Relaxed structures: P-3m1 Ti2O(0001) on Pmmn Cu3Al(100)

6 cells of Ti2O(0001) on 2 of Cu3Al(100), with [1-100] along [010]; the film is strained by +1.7% and −0.2% in the plane and −0.5% along its normal. The learned potential PET-MAD placed the film on the substrate, for up to three pairs of terminations. DFT then relaxed up to 6 Å on each side of the interface, with the rest of the substrate held and the rest of the film rigid, and the same atoms of each slab alone.

The interface (12 Al, 36 Cu, 18 O and 36 Ti atoms), relaxed in r2SCAN+rVV10:
102
Lattice="0 5.0961 0 -8.9964 0 0 0 0 40.32" pbc="T T F"
Al -5.239 2.546 7.391
Al -0.741 2.546 7.391
Cu -7.488 1.272 7.483
Cu -2.99 1.272 7.483
Cu -7.492 3.82 7.484
Cu -2.994 3.82 7.484
Cu -5.243 5.094 7.483
Cu -0.745 5.094 7.483
Al -8.262 0 9.547
Al -3.764 0 9.547
Cu -6.018 1.283 9.557
Cu -1.52 1.283 9.557
Cu -8.276 2.546 9.561
Cu -3.778 2.546 9.561
Cu -6.02 3.812 9.555
Cu -1.522 3.812 9.555
Cu -7.493 1.27 11.627
Cu -2.995 1.27 11.627
Al -5.253 2.549 11.629
Al -0.755 2.549 11.629
Cu -7.493 3.824 11.627
Cu -2.994 3.824 11.627
Cu -5.249 5.095 11.624
Cu -0.75 5.095 11.624
Al -3.771 0.012 13.713
Cu -6.04 1.279 13.713
Cu -1.519 1.27 13.712
Cu -3.76 2.543 13.701
Cu -8.258 2.558 13.699
Cu -6.016 3.819 13.71
Cu -1.542 3.812 13.711
Al -8.27 5.09 13.711
Cu -5.248 0.017 15.793
Cu -7.527 1.277 15.778
Cu -2.935 1.291 15.812
Al -5.217 2.518 15.792
Al -0.723 2.562 15.789
Cu -7.436 3.824 15.806
Cu -3.03 3.834 15.783
Cu -0.749 5.059 15.792
Al -3.747 0.099 17.862
Cu -1.345 1.244 17.882
Cu -6.165 1.286 17.878
Cu -8.254 2.639 17.943
Cu -5.85 3.807 17.89
Cu -1.663 3.757 17.887
Al -8.244 5.043 17.866
Cu -3.763 2.52 17.965
Ti -8.281 1.389 20.207
Ti -5.173 1.368 20.169
Ti -2.361 1.392 20.168
Ti -3.783 3.892 20.241
Ti -6.848 4.014 20.185
Ti -0.687 4.005 20.181
Ti -6.762 2.224 22.358
Ti -3.774 2.214 22.432
Ti -0.786 2.225 22.366
Ti -8.273 4.776 22.443
Ti -5.275 4.769 22.399
Ti -2.273 4.769 22.387
O -6.767 0.532 23.699
O -3.773 0.511 23.706
O -0.785 0.53 23.698
O -8.272 3.058 23.694
O -5.284 3.07 23.701
O -2.267 3.074 23.701
Ti -8.273 1.37 24.983
Ti -5.276 1.369 24.986
Ti -2.275 1.369 24.986
Ti -6.776 3.917 24.986
Ti -3.775 3.915 24.987
Ti -0.775 3.917 24.986
Ti -6.774 2.192 27.211
Ti -3.775 2.192 27.211
Ti -0.777 2.192 27.211
Ti -8.273 4.741 27.211
Ti -5.275 4.741 27.211
Ti -2.276 4.741 27.211
O -6.774 0.499 28.498
O -3.775 0.499 28.498
O -0.776 0.499 28.498
O -8.273 3.047 28.498
O -5.275 3.047 28.498
O -2.276 3.047 28.498
Ti -8.272 1.346 29.747
Ti -5.273 1.346 29.747
Ti -2.275 1.346 29.747
Ti -6.773 3.894 29.747
Ti -3.774 3.894 29.747
Ti -0.775 3.894 29.747
Ti -6.775 2.178 32.094
Ti -3.776 2.178 32.094
Ti -0.777 2.178 32.094
Ti -8.274 4.726 32.094
Ti -5.275 4.726 32.094
Ti -2.276 4.726 32.094
O -6.775 0.464 32.97
O -3.776 0.464 32.97
O -0.777 0.464 32.97
O -8.274 3.012 32.97
O -5.275 3.012 32.97
O -2.276 3.012 32.97

The strained slab of P-3m1 Ti2O(0001) alone (18 O and 36 Ti atoms), relaxed in r2SCAN+rVV10:
54
Lattice="0 5.0961 0 -8.9964 0 0 0 0 25.92" pbc="T T F"
Ti -8.276 1.389 6.581
Ti -5.279 1.388 6.581
Ti -2.279 1.387 6.581
Ti -6.776 3.932 6.579
Ti -3.777 3.934 6.58
Ti -0.781 3.932 6.579
Ti -6.78 2.206 8.766
Ti -3.781 2.207 8.764
Ti -0.782 2.206 8.765
Ti -8.279 4.754 8.762
Ti -5.28 4.754 8.764
Ti -2.282 4.754 8.765
O -6.779 0.508 10.066
O -3.78 0.509 10.066
O -0.781 0.508 10.066
O -8.278 3.057 10.066
O -5.279 3.057 10.066
O -2.281 3.057 10.066
Ti -8.278 1.355 11.352
Ti -5.279 1.355 11.352
Ti -2.28 1.355 11.352
Ti -6.779 3.904 11.352
Ti -3.78 3.904 11.352
Ti -0.781 3.904 11.352
Ti -6.779 2.177 13.576
Ti -3.78 2.177 13.576
Ti -0.781 2.177 13.576
Ti -8.278 4.725 13.576
Ti -5.279 4.725 13.576
Ti -2.28 4.725 13.576
O -6.779 0.483 14.863
O -3.78 0.483 14.863
O -0.781 0.483 14.863
O -8.278 3.031 14.863
O -5.279 3.031 14.863
O -2.28 3.031 14.863
Ti -8.277 1.33 16.113
Ti -5.278 1.33 16.113
Ti -2.279 1.33 16.113
Ti -6.777 3.878 16.113
Ti -3.778 3.878 16.113
Ti -0.78 3.878 16.113
Ti -6.779 2.162 18.459
Ti -3.78 2.162 18.459
Ti -0.782 2.162 18.459
Ti -8.278 4.71 18.459
Ti -5.28 4.71 18.459
Ti -2.281 4.71 18.459
O -6.779 0.449 19.336
O -3.78 0.449 19.336
O -0.782 0.449 19.336
O -8.278 2.997 19.336
O -5.28 2.997 19.336
O -2.281 2.997 19.336
